Relaxed structures: Fm-3m ZrO2(111) on P63/m Ca5P3O12F(0001)

7 cells of ZrO2(111) on 1 of Ca5P3O12F(0001), with [2-31] along [11-20]; the film is strained by −1.9% and −1.9% in the plane and +2.3% along its normal. The learned potential PET-MAD placed the film on the substrate, for up to three pairs of terminations. DFT then relaxed up to 6 Å on each side of the interface, with the rest of the substrate held and the rest of the film rigid, and the same atoms of each slab alone.

The interface (30 Ca, 6 F, 170 O, 18 P and 49 Zr atoms), relaxed in r2SCAN+rVV10:
273
Lattice="9.3198 0 0 -4.6599 8.0712 0 0 0 56" pbc="T T F"
Ca -0.002 5.385 7.416
O 0.599 2.979 7.561
O -2.385 6.06 7.56
O 1.78 7.106 7.566
F 9.316 0.003 8.676
O 5.794 1.25 8.716
O 2.843 2.431 8.708
O 5.342 4.39 8.712
P 1.505 3.161 8.801
P -2.68 5.188 8.804
P 1.169 7.797 8.807
Ca 2.273 0.076 8.905
Ca 8.113 1.938 8.905
Ca 3.584 6.063 8.906
O -1.429 4.275 8.973
O 1.674 4.7 8.965
O -0.251 7.175 8.968
O 0.726 2.654 10.039
O -2.732 6.121 10.038
O 1.994 7.368 10.045
Ca 4.656 2.688 10.288
Ca 0.002 5.382 10.629
O 2.745 0.689 11.031
O 7.361 2.03 11.034
O 3.88 5.354 11.033
P 3.574 0.254 12.249
O 4.924 0.996 12.205
P 7.316 2.968 12.249
O 3.061 3.311 12.204
O 5.997 3.764 12.2
P 3.091 4.85 12.25
Ca 1.086 2.004 12.254
O -0.786 3.91 12.265
O 1.667 5.435 12.267
Ca -3.469 6.124 12.256
O -0.881 6.799 12.264
Ca 2.382 8.01 12.257
F -4.657 8.069 12.278
O 2.783 0.693 13.492
O 7.328 2.063 13.492
O 3.869 5.314 13.492
Ca 4.66 2.69 13.974
Ca 0 5.381 13.965
O 0.791 2.757 14.447
O -2.668 6.008 14.447
O 1.877 7.378 14.447
F 0 0 15.684
Ca 2.283 0.06 15.684
O 5.542 1.277 15.684
Ca 8.126 1.947 15.684
O 2.995 2.633 15.684
P 1.577 3.216 15.684
O 5.443 4.161 15.684
O -1.344 4.298 15.684
O 1.61 4.758 15.684
P -2.663 5.098 15.684
Ca 3.571 6.064 15.684
O -0.266 7.086 15.684
P 1.086 7.828 15.684
O 0.791 2.757 16.922
O -2.668 6.008 16.922
O 1.877 7.378 16.922
Ca 4.66 2.69 17.395
Ca 0 5.381 17.404
O 2.783 0.693 17.877
O 7.328 2.063 17.877
O 3.869 5.314 17.877
F 0 0 19.114
P 3.574 0.243 19.114
O 4.926 0.985 19.114
Ca 1.089 2.007 19.114
P 7.323 2.974 19.114
O 3.05 3.313 19.114
O 6.004 3.774 19.114
O -0.783 3.91 19.114
P 3.083 4.855 19.114
O 1.665 5.438 19.114
Ca -3.466 6.124 19.114
O -0.882 6.794 19.114
Ca 2.377 8.011 19.114
O 2.783 0.693 20.351
O 7.328 2.063 20.351
O 3.869 5.314 20.351
Ca 4.66 2.69 20.834
Ca 0 5.381 20.824
O 0.791 2.757 21.307
O -2.668 6.008 21.307
O 1.877 7.378 21.307
F 0 0 22.479
Ca 2.274 0.056 22.533
O 5.524 1.278 22.532
Ca 8.136 1.942 22.532
O 3.005 2.649 22.532
P 1.574 3.216 22.55
O 5.453 4.145 22.532
P -2.661 5.1 22.55
Ca 3.57 6.075 22.531
P 1.088 7.827 22.55
O -1.337 4.305 22.573
O 1.601 4.759 22.574
O -0.262 7.078 22.574
O 0.801 2.713 23.778
O -2.707 6.022 23.778
O 1.91 7.406 23.778
Ca 4.66 2.691 24.193
Ca 0.001 5.383 24.356
O 2.776 0.791 24.706
O 7.251 2.008 24.703
O 3.957 5.273 24.703
F 0.004 0.001 25.863
P 3.471 0.187 25.933
P 7.426 2.913 25.929
O -0.653 3.773 25.914
P 3.087 4.975 25.93
O 1.722 5.62 25.916
O -1.065 6.754 25.919
O 4.848 0.889 26.028
Ca 1.032 2.052 26.013
O 3.008 3.431 26.029
O 6.129 3.753 26.026
Ca -3.397 6.154 26.011
Ca 2.373 7.939 26.011
O 2.53 0.584 27.134
O 7.559 1.898 27.128
O 3.902 5.597 27.127
Ca 4.663 2.692 27.375
O 0.765 2.141 28.577
O -3.194 6.344 28.579
O 2.441 7.666 28.578
O 4.292 0.941 28.975
O 6.377 3.244 28.974
O 3.337 3.902 28.977
Zr 7.977 1.591 29.25
O 0.008 5.384 29.158
Zr 3.97 6.113 29.249
Zr 2.054 0.383 29.256
Zr 1.332 3.807 29.805
Zr -2.024 5.027 29.806
Zr 0.712 7.323 29.806
O 0.008 0.006 29.899
Zr 4.669 2.695 30.146
O -0.755 3.239 30.414
O 2.247 5.8 30.415
O -1.472 7.117 30.405
O 6.249 1.192 30.604
O 2.577 2.077 30.601
O 5.18 4.81 30.605
O 1.292 3.886 31.891
O -1.929 5.024 31.892
O 0.66 7.247 31.892
O 4.667 2.692 32.116
O 1.878 0.318 32.22
O 8.12 1.465 32.224
O 4.009 6.299 32.221
Zr 6.113 1.154 32.799
Zr 2.612 2.213 32.799
Zr -0.671 3.44 32.78
Zr 5.28 4.715 32.799
Zr 2.033 5.769 32.777
Zr -1.335 6.944 32.786
Zr 0.009 0.004 32.932
O 4.034 0.743 33.516
O 6.675 3.122 33.512
O 3.295 4.219 33.512
O 0.723 2.052 33.632
O 0.009 5.385 33.562
O -3.235 6.432 33.634
O 2.536 7.668 33.632
O 0.009 0.004 35.049
O 6 1.157 35.049
O 2.672 2.31 35.049
O -0.657 3.463 35.049
O 5.335 4.616 35.049
O 2.006 5.769 35.049
O -1.322 6.922 35.049
Zr 4.003 0.773 35.813
Zr 0.675 1.926 35.813
Zr 6.666 3.079 35.813
Zr 3.337 4.232 35.813
Zr 0.009 5.385 35.813
Zr -3.32 6.538 35.813
Zr 2.672 7.691 35.813
O 2.006 0.388 36.577
O 7.997 1.541 36.577
O 4.669 2.694 36.577
O 1.34 3.847 36.577
O -1.988 5 36.577
O 4.003 6.153 36.577
O 0.674 7.306 36.577
O 4.003 0.772 38.05
O 0.675 1.925 38.05
O 6.666 3.079 38.05
O 3.337 4.232 38.05
O 0.009 5.385 38.05
O -3.32 6.538 38.05
O 2.672 7.691 38.05
Zr 2.006 0.388 38.815
Zr 7.997 1.541 38.815
Zr 4.669 2.694 38.815
Zr 1.34 3.847 38.815
Zr -1.988 5 38.815
Zr 4.003 6.153 38.815
Zr 0.675 7.306 38.815
O 0.009 0.004 39.578
O 6 1.157 39.578
O 2.672 2.31 39.578
O -0.657 3.463 39.578
O 5.334 4.616 39.578
O 2.006 5.769 39.578
O -1.323 6.922 39.578
O 2.006 0.388 41.051
O 7.997 1.541 41.051
O 4.669 2.694 41.051
O 1.34 3.847 41.051
O -1.988 5 41.051
O 4.003 6.153 41.051
O 0.675 7.306 41.051
Zr 0.009 0.004 41.816
Zr 6 1.157 41.816
Zr 2.672 2.31 41.816
Zr -0.657 3.463 41.816
Zr 5.334 4.616 41.816
Zr 2.006 5.769 41.816
Zr -1.323 6.922 41.816
O 4.003 0.772 42.579
O 0.674 1.925 42.579
O 6.666 3.078 42.579
O 3.337 4.232 42.579
O 0.009 5.385 42.579
O -3.32 6.538 42.579
O 2.672 7.691 42.579
O 0.008 0.006 44.049
O 5.999 1.159 44.049
O 2.671 2.312 44.049
O -0.658 3.465 44.049
O 5.334 4.618 44.049
O 2.005 5.771 44.049
O -1.323 6.925 44.049
Zr 4 0.772 44.809
Zr 0.671 1.925 44.809
Zr 6.663 3.078 44.809
Zr 3.334 4.231 44.809
Zr 0.006 5.384 44.809
Zr -3.323 6.537 44.809
Zr 2.668 7.69 44.809
O 2.005 0.391 45.581
O 7.996 1.544 45.581
O 4.668 2.697 45.581
O 1.339 3.85 45.581
O -1.989 5.003 45.581
O 4.002 6.156 45.581
O 0.674 7.309 45.581
O 4.003 0.776 47
O 0.674 1.929 47
O 6.665 3.082 47
O 3.337 4.235 47
O 0.008 5.388 47
O -3.32 6.541 47
O 2.671 7.694 47
Zr 2 0.391 47.77
Zr 7.992 1.544 47.77
Zr 4.663 2.697 47.77
Zr 1.335 3.85 47.77
Zr -1.994 5.003 47.77
Zr 3.998 6.156 47.77
Zr 0.669 7.309 47.77
O 0.01 0.006 48.604
O 6.002 1.159 48.604
O 2.673 2.312 48.604
O -0.655 3.466 48.604
O 5.336 4.619 48.604
O 2.008 5.772 48.604
O -1.321 6.925 48.604

The strained slab of Fm-3m ZrO2(111) alone (98 O and 49 Zr atoms), relaxed in r2SCAN+rVV10:
147
Lattice="9.3198 0 0 -4.6599 8.0712 0 0 0 33.6" pbc="T T F"
O 4.007 0.774 7.007
O 0.679 1.927 7.006
O 6.669 3.081 7.006
O 3.341 4.233 7.007
O 0.013 5.386 7.008
O -3.316 6.539 7.007
O 2.676 7.692 7.006
Zr 2.01 0.389 7.833
Zr 8.001 1.542 7.834
Zr 4.673 2.695 7.833
Zr 1.343 3.848 7.833
Zr -1.986 5.001 7.833
Zr 4.005 6.155 7.833
Zr 0.678 7.307 7.833
O 0.012 0.006 8.599
O 6.004 1.158 8.599
O 2.676 2.311 8.6
O -0.654 3.464 8.599
O 5.338 4.618 8.6
O 2.009 5.77 8.6
O -1.319 6.923 8.6
O 2.009 0.39 10.019
O 8 1.543 10.02
O 4.672 2.696 10.019
O 1.342 3.849 10.019
O -1.985 5.002 10.019
O 4.006 6.155 10.019
O 0.677 7.308 10.019
Zr 0.012 0.005 10.791
Zr 6.003 1.159 10.791
Zr 2.674 2.311 10.79
Zr -0.654 3.464 10.79
Zr 5.337 4.617 10.79
Zr 2.009 5.771 10.79
Zr -1.32 6.923 10.79
O 4.006 0.774 11.557
O 0.677 1.927 11.557
O 6.668 3.08 11.557
O 3.34 4.234 11.556
O 0.012 5.387 11.557
O -3.317 6.539 11.557
O 2.674 7.692 11.557
O 0.011 0.006 13.034
O 6.002 1.159 13.034
O 2.673 2.312 13.034
O -0.655 3.465 13.034
O 5.336 4.618 13.034
O 2.008 5.771 13.034
O -1.321 6.925 13.034
Zr 4.005 0.775 13.798
Zr 0.676 1.928 13.798
Zr 6.667 3.081 13.798
Zr 3.339 4.234 13.798
Zr 0.01 5.387 13.798
Zr -3.318 6.54 13.798
Zr 2.673 7.693 13.798
O 2.007 0.391 14.562
O 7.999 1.544 14.562
O 4.67 2.697 14.562
O 1.342 3.85 14.562
O -1.987 5.003 14.562
O 4.005 6.156 14.562
O 0.676 7.309 14.562
O 4.005 0.775 16.035
O 0.676 1.928 16.035
O 6.668 3.081 16.035
O 3.339 4.234 16.035
O 0.011 5.387 16.035
O -3.318 6.54 16.035
O 2.673 7.693 16.035
Zr 2.007 0.391 16.799
Zr 7.999 1.544 16.799
Zr 4.67 2.697 16.799
Zr 1.342 3.85 16.799
Zr -1.987 5.003 16.799
Zr 4.005 6.156 16.799
Zr 0.676 7.309 16.799
O 0.01 0.006 17.563
O 6.002 1.159 17.563
O 2.673 2.312 17.563
O -0.655 3.465 17.563
O 5.336 4.618 17.563
O 2.007 5.771 17.563
O -1.321 6.925 17.563
O 2.008 0.391 19.036
O 7.999 1.544 19.036
O 4.67 2.697 19.036
O 1.342 3.85 19.036
O -1.987 5.003 19.036
O 4.005 6.156 19.036
O 0.676 7.309 19.036
Zr 0.01 0.006 19.8
Zr 6.002 1.159 19.8
Zr 2.673 2.312 19.8
Zr -0.655 3.466 19.8
Zr 5.336 4.619 19.8
Zr 2.007 5.771 19.8
Zr -1.321 6.925 19.8
O 4.005 0.775 20.564
O 0.676 1.928 20.564
O 6.667 3.081 20.564
O 3.339 4.234 20.564
O 0.01 5.387 20.564
O -3.318 6.54 20.564
O 2.673 7.693 20.564
O 0.01 0.009 22.033
O 6.001 1.162 22.033
O 2.672 2.315 22.033
O -0.656 3.468 22.033
O 5.335 4.621 22.033
O 2.007 5.774 22.033
O -1.322 6.927 22.033
Zr 4.001 0.774 22.794
Zr 0.673 1.927 22.794
Zr 6.664 3.08 22.794
Zr 3.336 4.233 22.794
Zr 0.007 5.386 22.794
Zr -3.321 6.539 22.794
Zr 2.67 7.692 22.794
O 2.007 0.393 23.566
O 7.998 1.546 23.566
O 4.67 2.7 23.566
O 1.341 3.853 23.566
O -1.988 5.005 23.566
O 4.004 6.159 23.566
O 0.675 7.312 23.566
O 4.004 0.778 24.985
O 0.676 1.931 24.985
O 6.667 3.084 24.985
O 3.338 4.237 24.985
O 0.01 5.39 24.985
O -3.318 6.543 24.985
O 2.673 7.696 24.985
Zr 2.002 0.393 25.755
Zr 7.993 1.546 25.755
Zr 4.665 2.699 25.755
Zr 1.336 3.852 25.755
Zr -1.992 5.005 25.755
Zr 3.999 6.158 25.755
Zr 0.671 7.311 25.755
O 0.012 0.009 26.588
O 6.003 1.162 26.588
O 2.675 2.315 26.588
O -0.654 3.468 26.588
O 5.338 4.621 26.588
O 2.009 5.774 26.588
O -1.319 6.927 26.588
